Relaxed structures: SiH on BiOI

In the stack, the two sheets are strained by up to about 3% to share a cell.

The stack (Bi20H24I20O20Si24), relaxed in r2SCAN+rVV10:
108
Lattice="7.8432 0 0 3.9216 19.9836 0 0 0 26.7743" pbc="T T F"
I 3.921 1.998 6.98
I 7.842 1.998 6.98
I 3.921 5.996 6.98
I 7.843 5.996 6.98
I 3.921 9.992 6.98
I 7.843 9.992 6.98
I 3.921 13.988 6.98
I 7.843 13.988 6.98
I 3.922 17.985 6.98
I 7.843 17.985 6.98
Bi 1.96 0.002 8.845
Bi 5.882 0.002 8.845
Bi 1.959 3.997 8.846
Bi 5.881 3.997 8.846
Bi 1.962 7.993 8.845
Bi 5.883 7.993 8.845
Bi 5.88 11.988 8.845
Bi 9.803 11.989 8.845
Bi 5.882 15.987 8.844
Bi 9.804 15.987 8.844
O -0.001 -0.001 10.093
O 3.921 -0.001 10.093
O 1.959 1.999 10.063
O 5.88 1.999 10.063
O 3.921 3.999 10.094
O 7.843 3.999 10.094
O 1.961 5.995 10.066
O 5.882 5.995 10.066
O 3.922 7.992 10.094
O 7.844 7.992 10.094
O 1.96 9.99 10.065
O 5.882 9.99 10.065
O 3.92 11.99 10.092
O 7.842 11.99 10.092
O 5.882 13.99 10.064
O 9.804 13.99 10.064
O 3.922 15.987 10.094
O 7.843 15.987 10.094
O 5.883 17.984 10.066
O 9.805 17.984 10.066
Bi 3.92 1.999 11.313
Bi 7.842 2 11.313
Bi 3.921 5.994 11.315
Bi 7.842 5.994 11.315
Bi 3.921 9.99 11.312
Bi 7.843 9.99 11.312
Bi 3.92 13.99 11.31
Bi 7.842 13.991 11.31
Bi 3.922 17.985 11.312
Bi 7.843 17.985 11.312
I 1.956 0.011 13.169
I 5.877 0.011 13.169
I 1.96 3.993 13.187
I 5.882 3.993 13.187
I 1.963 7.991 13.189
I 5.885 7.991 13.189
I 5.875 11.983 13.156
I 9.797 11.983 13.156
I 5.888 15.989 13.188
I 9.81 15.989 13.188
H 4.23 2.392 16.061
H 8.152 2.392 16.061
H 2.272 5.727 16.067
H 6.194 5.727 16.067
H 4.229 9.058 16.065
H 8.151 9.058 16.065
H 6.197 12.391 16.086
H 10.118 12.391 16.086
H 4.228 15.714 16.069
H 8.149 15.714 16.069
H 6.195 19.038 16.078
H 10.117 19.038 16.078
Si 4.233 2.395 17.556
Si 8.155 2.395 17.556
Si 2.273 5.729 17.56
Si 6.195 5.729 17.56
Si 4.232 9.06 17.558
Si 8.154 9.06 17.558
Si 6.195 12.391 17.576
Si 10.116 12.391 17.576
Si 4.232 15.718 17.562
Si 8.153 15.718 17.562
Si 6.195 19.046 17.568
Si 10.117 19.046 17.568
Si 0.312 0.164 18.275
Si 4.233 0.164 18.275
Si 2.272 3.495 18.27
Si 6.194 3.495 18.27
Si 4.233 6.827 18.273
Si 8.155 6.827 18.273
Si 2.272 10.156 18.275
Si 6.193 10.156 18.275
Si 4.234 13.489 18.282
Si 8.155 13.489 18.282
Si 6.193 16.815 18.277
Si 10.114 16.815 18.277
H 0.31 0.169 19.767
H 4.232 0.169 19.767
H 2.27 3.497 19.764
H 6.192 3.497 19.764
H 4.232 6.829 19.766
H 8.153 6.829 19.766
H 2.27 10.156 19.768
H 6.192 10.156 19.768
H 4.232 13.492 19.773
H 8.154 13.492 19.773
H 6.191 16.817 19.769
H 10.113 16.817 19.769
